Relaxed point defects in MgAs2 (I4122)

Each is one defect in a periodic cell, named by the atoms that it adds and removes. Nearby atoms may have rearranged, and its site needn't be the most stable one. Unless it was free, the lattice is the bulk crystal's, which may come from another functional.

Cr in place of one As atom (As31CrMg16, charge +1, atomic moments summing to 3.4 μB), loosely relaxed in r2SCAN:
48
Lattice="-7.9448 7.9448 0 -7.9448 -7.9448 0 -7.9448 0 9.2043" pbc="T T T"
Mg -15.844 -0.014 0.024
As -3.525 -1.929 0.549
As -11.478 -2.05 0.579
Cr -11.974 1.926 0.611
As -4.432 1.983 0.571
Mg -7.881 -3.955 1.114
Mg -7.935 3.986 1.154
As -10.03 -0.369 1.624
As -13.769 0.409 1.634
As -1.956 -0.447 1.739
As -5.975 0.459 1.73
Mg -11.937 -4.016 2.32
Mg -12.161 4.527 2.546
As -8.422 -1.896 2.812
As -15.392 1.927 2.761
As -16.356 -2.019 2.902
As -7.52 2.001 2.872
Mg -3.945 0.073 3.441
Mg -11.981 -0.059 3.468
As -13.921 -4.418 4.04
As -9.905 -3.473 3.957
As -9.948 4.369 4.031
As -13.96 3.44 4.058
Mg -15.878 0 4.547
Mg -7.999 0.04 4.595
As -12.351 -5.932 5.176
As -11.434 -1.991 5.183
As -12.354 1.956 5.164
As -11.484 5.953 5.169
Mg -15.94 3.942 5.749
Mg -15.878 -3.978 5.8
As -17.891 -0.405 6.306
As -13.921 0.445 6.305
As -6.015 0.533 6.284
As -9.904 -0.489 6.384
Mg -11.96 -3.941 6.896
Mg -11.885 3.892 6.902
As -16.354 -1.957 7.442
As -15.463 1.974 7.47
As -16.351 5.886 7.526
As -15.365 -5.894 7.601
Mg -20.106 -0.576 7.772
Mg -11.936 0.038 8.025
As -17.84 -3.531 8.608
As -13.914 3.51 8.614
As -17.947 4.354 8.699
As -13.712 -4.431 8.762
Mg -15.884 -0.01 9.186

Cr in place of one As atom (As31CrMg16, charge -1, atomic moments summing to 3.2 μB), loosely relaxed in r2SCAN:
48
Lattice="-7.9448 7.9448 0 -7.9448 -7.9448 0 -7.9448 0 9.2043" pbc="T T T"
Mg -15.838 0.088 0.07
As -11.278 -2.199 0.488
As -3.458 -1.898 0.497
As -4.389 1.981 0.576
Mg -7.856 -3.886 1.128
Mg -7.774 4.181 1.148
As -13.694 -0.489 1.363
Cr -13.661 1.954 1.579
As -9.913 -0.514 1.676
As -5.963 0.469 1.705
As -1.974 -0.397 1.76
Mg -11.855 -3.99 2.319
Mg -12.006 4.244 2.262
As -7.487 2.058 2.817
As -8.346 -1.952 2.889
As -16.401 -1.974 2.958
As -15.729 2.086 2.964
Mg -12.004 -0.126 3.305
Mg -3.975 0.055 3.469
As -13.894 -4.36 4.011
As -13.939 3.49 3.964
As -9.907 -3.468 4.059
As -10.039 4.435 4.058
Mg -7.925 0.079 4.569
Mg -15.997 0.026 4.65
As -12.371 1.93 5.064
As -12.337 -5.884 5.162
As -11.442 -1.914 5.204
As -11.563 5.996 5.227
Mg -15.892 -3.948 5.748
Mg -15.891 4.002 5.749
As -13.882 -7.409 6.298
As -9.887 -0.369 6.329
As -13.924 0.472 6.276
As -18 -0.403 6.452
Mg -11.802 3.903 6.845
Mg -11.858 -3.93 6.944
As -16.301 -1.922 7.382
As -15.398 2.037 7.479
As -16.275 6.05 7.461
As -15.297 -5.842 7.567
Mg -11.916 0.052 7.983
Mg -20.263 -0.267 8.278
As -17.649 -3.665 8.493
As -13.811 3.546 8.599
As -17.779 4.486 8.617
As -13.66 -4.389 8.802
Mg -15.903 0.027 9.168

Cr in place of one As atom (As31CrMg16, charge -3, atomic moments summing to 3.2 μB), loosely relaxed in r2SCAN:
48
Lattice="-7.9448 7.9448 0 -7.9448 -7.9448 0 -7.9448 0 9.2043" pbc="T T T"
Mg -7.938 7.916 0.001
As -3.137 -2.078 0.434
Mg -8.719 4.216 0.445
As -4.5 1.941 0.543
As -11.432 -1.993 0.616
Mg -7.741 -3.867 1.077
As -13.791 0.416 1.554
As -9.872 -0.522 1.847
As -2.038 -0.322 1.838
As -6.074 0.496 1.772
Mg -11.78 3.864 2.041
Mg -11.921 -4.02 2.311
As -15.303 1.971 2.753
As -8.437 5.931 2.767
As -7.604 2.08 2.87
As -8.334 -2.055 2.976
Mg -11.966 -0.11 3.431
Mg -4.077 0.058 3.515
As -13.753 3.482 3.941
As -13.947 -4.376 4.012
As -9.95 4.434 3.993
As -9.872 -3.615 4.061
Mg -15.893 -0.013 4.475
Mg -7.879 0.064 4.687
As -12.26 1.936 5.136
As -11.53 5.932 5.149
As -12.357 -5.814 5.21
As -11.365 -2.059 5.265
Mg -15.742 4.043 5.727
Mg -15.89 -3.968 5.809
As -17.934 -0.443 6.225
As -13.838 0.393 6.21
As -9.807 -0.53 6.411
As -13.837 -7.331 6.46
Mg -11.947 3.945 6.922
Mg -11.707 -3.95 7.166
As -15.42 1.915 7.326
As -16.379 -1.898 7.439
As -16.125 5.911 7.522
As -15.416 -5.823 7.671
Mg -11.951 -0.185 8.035
Mg -19.686 0.162 8.18
As -17.836 -3.498 8.613
As -14.002 3.467 8.601
As -13.491 -2.919 9.046
As -18.671 2.428 9.112
Mg -16.046 0.139 9.203
Cr -21.253 2.474 9.188

Cr in place of one As atom (As31CrMg16, charge -2, atomic moments summing to 2.7 μB), loosely relaxed in r2SCAN:
48
Lattice="-7.9448 7.9448 0 -7.9448 -7.9448 0 -7.9448 0 9.2043" pbc="T T T"
Mg -7.916 -0.014 0.006
Mg -7.949 7.914 0.008
As -3.25 -2.111 0.398
Mg -8.752 4.225 0.431
As -11.414 -1.974 0.642
As -4.489 1.995 0.571
Mg -7.821 -3.957 1.102
As -13.774 0.597 1.506
As -9.807 -0.505 1.814
As -2.089 -0.355 1.789
As -6 0.499 1.815
Mg -11.882 3.732 2.003
Mg -11.919 -3.984 2.345
As -8.496 5.901 2.719
As -15.359 1.959 2.812
As -7.576 2.034 2.91
As -8.291 -2.047 2.981
Mg -11.904 -0.027 3.369
Mg -4.031 0.094 3.569
As -10.013 4.399 3.935
As -13.947 -4.389 4.035
As -13.812 3.486 3.977
As -9.872 -3.559 4.08
Mg -15.875 -0.074 4.479
Mg -7.842 0.064 4.755
As -12.299 1.934 5.142
As -11.547 5.913 5.133
As -11.379 -1.98 5.228
As -12.327 -5.743 5.267
Mg -15.95 -3.974 5.732
Mg -15.763 4.012 5.773
As -17.924 -0.475 6.188
As -13.84 0.362 6.237
As -9.801 -0.495 6.414
As -13.774 -7.208 6.634
Mg -11.995 3.944 6.928
Mg -11.533 -3.824 7.146
As -16.393 -1.95 7.413
As -15.43 1.871 7.369
As -16.151 5.917 7.522
As -15.535 -5.79 7.657
Mg -11.88 -0.052 8.047
Mg -19.512 0.123 8.199
As -17.867 -3.51 8.611
As -14.038 3.467 8.622
Cr -13.3 -5.537 8.892
As -13.551 -3.061 9.095
As -18.685 2.436 9.078

Cr in place of one As atom (As31CrMg16, atomic moments summing to 3.7 μB), loosely relaxed in r2SCAN:
48
Lattice="-7.9448 7.9448 0 -7.9448 -7.9448 0 -7.9448 0 9.2043" pbc="T T T"
Mg -15.823 -0.057 0.082
As -3.465 -1.928 0.517
As -11.415 -2.033 0.604
Cr -13.472 1.911 0.561
As -4.385 1.988 0.578
Mg -7.89 -3.945 1.08
Mg -7.925 3.957 1.167
As -9.867 -0.466 1.702
As -5.919 0.446 1.717
As -9.897 7.481 1.759
As -13.946 -0.076 1.947
Mg -12.092 4.133 2.182
Mg -11.899 -3.983 2.339
As -15.373 1.862 2.772
As -8.319 -2.001 2.862
As -7.477 1.964 2.877
As -8.474 5.85 2.943
Mg -11.819 0.017 3.432
Mg -3.937 0.033 3.462
As -13.91 -4.411 4.037
As -9.865 -3.515 4.022
As -13.889 3.431 3.982
As -10.075 4.352 4.019
Mg -15.847 -0.092 4.561
Mg -7.867 -0.013 4.613
As -12.333 -5.9 5.181
As -11.383 -1.956 5.168
As -12.353 1.953 5.17
As -11.578 5.959 5.174
Mg -15.927 -3.94 5.742
Mg -15.844 3.961 5.742
As -17.947 -0.421 6.28
As -9.839 -0.433 6.333
As -13.899 0.44 6.321
As -13.861 -7.383 6.378
Mg -11.835 -3.924 6.894
Mg -11.905 3.951 6.892
As -16.384 -1.933 7.399
As -15.424 1.993 7.481
As -16.247 5.976 7.481
As -15.319 -5.818 7.623
Mg -11.876 0.036 8.009
Mg -19.929 -0.189 8.062
As -13.854 -3.91 8.537
As -17.843 -3.525 8.588
As -13.875 3.521 8.643
As -17.815 4.448 8.618
Mg -15.838 -0.022 9.168

Cr in place of one As atom (As31CrMg16, charge +2, atomic moments summing to 3.9 μB), loosely relaxed in r2SCAN:
48
Lattice="-7.9448 7.9448 0 -7.9448 -7.9448 0 -7.9448 0 9.2043" pbc="T T T"
Cr -11.271 1.909 0.509
As -11.5 -2.028 0.585
As -3.562 -1.963 0.569
As -4.458 1.988 0.567
Mg -7.908 3.999 1.149
Mg -7.948 -3.971 1.18
As -13.674 0.869 1.313
As -10.036 -0.369 1.646
As -1.988 -0.452 1.725
As -5.993 0.47 1.742
Mg -11.944 -4.021 2.31
Mg -12.144 4.408 2.516
As -8.42 -1.886 2.828
As -15.385 1.918 2.803
As -16.371 -2.006 2.885
As -7.532 2.026 2.876
Mg -11.953 0.043 3.423
Mg -3.98 0.048 3.437
As -13.931 -4.384 4.026
As -9.933 -3.464 3.953
As -9.953 4.394 4.049
As -13.984 3.47 4.075
Mg -15.904 -0.029 4.593
Mg -8.078 0.067 4.589
As -12.409 -5.945 5.169
As -11.49 -1.996 5.178
As -12.408 1.954 5.174
As -11.504 5.968 5.181
Mg -15.977 3.946 5.746
Mg -15.869 -3.903 5.78
As -17.911 -0.393 6.338
As -13.938 0.412 6.326
As -6.073 0.515 6.254
As -9.953 -0.507 6.399
Mg -11.908 -4.057 6.933
Mg -11.872 3.88 6.902
As -16.367 -1.933 7.484
As -15.456 1.984 7.463
As -16.357 5.884 7.513
As -15.371 -5.871 7.56
Mg -20.183 -0.658 7.724
Mg -11.965 0.024 8.05
As -17.852 -3.52 8.63
As -13.914 3.535 8.601
As -17.952 4.353 8.708
As -13.63 -4.897 9.069
Mg -15.878 0.022 9.201
Mg -7.978 0.013 9.175
